Relaxed crystal structures

RbLiMn2As2 (P4/nmm), relaxed in r2SCAN+rVV10:
{"group": "P4/nmm", "origin": 1, "cell": {"a": 4.283, "c": 14.314}, "sites": [["Li", "2a", 0, 0, 0], ["As", "2c", 0, 0.5, 0.1105], ["Mn", "4f", 0, 0, 0.2105], ["As", "2c", 0, 0.5, 0.6886], ["Rb", "2c", 0, 0.5, 0.4173]]}

RbMn2Zn2As3 (P4mm), relaxed in r2SCAN+rVV10:
{"group": "P4mm", "cell": {"a": 4.146, "c": 10.263}, "sites": [["Rb", "1a", 0, 0, 0], ["As", "1b", 0.5, 0.5, 0.2043], ["Mn", "2c", 0.5, 0, 0.3415], ["As", "1a", 0, 0, 0.4926], ["Zn", "2c", 0.5, 0, 0.6547], ["As", "1b", 0.5, 0.5, 0.7874]]}

RbMn2Zn2As3 (P4mm), relaxed in HSE06:
{"group": "P4mm", "cell": {"a": 4.241, "c": 10.471}, "sites": [["Rb", "1a", 0, 0, 0], ["As", "1b", 0.5, 0.5, 0.2044], ["Mn", "2c", 0.5, 0, 0.3397], ["As", "1a", 0, 0, 0.4934], ["Zn", "2c", 0.5, 0, 0.6526], ["As", "1b", 0.5, 0.5, 0.7806]]}

RbMn2Be2As3 (P4mm), relaxed in r2SCAN+rVV10:
{"group": "P4mm", "cell": {"a": 3.953, "c": 10.179}, "sites": [["Rb", "1a", 0, 0, 0], ["As", "1b", 0.5, 0.5, 0.2149], ["Mn", "2c", 0.5, 0, 0.3616], ["As", "1a", 0, 0, 0.5243], ["Be", "2c", 0.5, 0, 0.6629], ["As", "1b", 0.5, 0.5, 0.7777]]}

RbMnBe3As3 (P4mm), relaxed in r2SCAN+rVV10:
{"group": "P4mm", "cell": {"a": 3.857, "c": 20.203}, "sites": [["Rb", "1a", 0, 0, 0], ["As", "1b", 0.5, 0.5, 0.1099], ["Mn", "2c", 0.5, 0, 0.1859], ["As", "1a", 0, 0, 0.2692], ["Be", "2c", 0.5, 0, 0.3399], ["As", "1b", 0.5, 0.5, 0.3994], ["Rb", "1a", 0, 0, 0.5125], ["As", "1b", 0.5, 0.5, 0.6252], ["Be", "2c", 0.5, 0, 0.6844], ["As", "1a", 0, 0, 0.7561], ["Be", "2c", 0.5, 0, 0.8279], ["As", "1b", 0.5, 0.5, 0.887]]}

RbMg2Mn2As3 (P4mm), relaxed in r2SCAN+rVV10:
{"group": "P4mm", "cell": {"a": 4.319, "c": 10.29}, "sites": [["Rb", "1a", 0, 0, 0], ["As", "1b", 0.5, 0.5, 0.2064], ["Mn", "2c", 0.5, 0, 0.3354], ["As", "1a", 0, 0, 0.4836], ["Mg", "2c", 0.5, 0, 0.6518], ["As", "1b", 0.5, 0.5, 0.7884]]}

RbMn2Zn2As3 (P-4m2), relaxed in r2SCAN+rVV10:
{"group": "P-4m2", "cell": {"a": 4.147, "c": 10.263}, "sites": [["Rb", "1a", 0, 0, 0], ["As", "2f", 0.5, 0.5, 0.2077], ["Mn", "2g", 0, 0.5, 0.3464], ["Zn", "2g", 0, 0.5, 0.6601], ["As", "1d", 0, 0, 0.5]]}

RbMn2Zn2As3 (R-3m), relaxed in r2SCAN+rVV10:
{"group": "R-3m", "cell": {"a": 4.153, "c": 35.697}, "sites": [["Rb", "3b", 0, 0, 0.5], ["As", "3a", 0, 0, 0], ["As", "6c", 0, 0, 0.2364], ["Mn", "6c", 0, 0, 0.3056], ["Zn", "6c", 0, 0, 0.081]]}

RbMn2Zn2As3 (Pmna), relaxed in r2SCAN+rVV10:
{"group": "Pmna", "cell": {"a": 5.941, "b": 10.223, "c": 5.814}, "sites": [["Rb", "2a", 0, 0, 0], ["As", "2d", 0, 0.5, 0], ["As", "4h", 0, 0.2094, 0.4917], ["Mn", "4g", 0.25, 0.3537, 0.25], ["Zn", "4g", 0.25, 0.6668, 0.25]]}
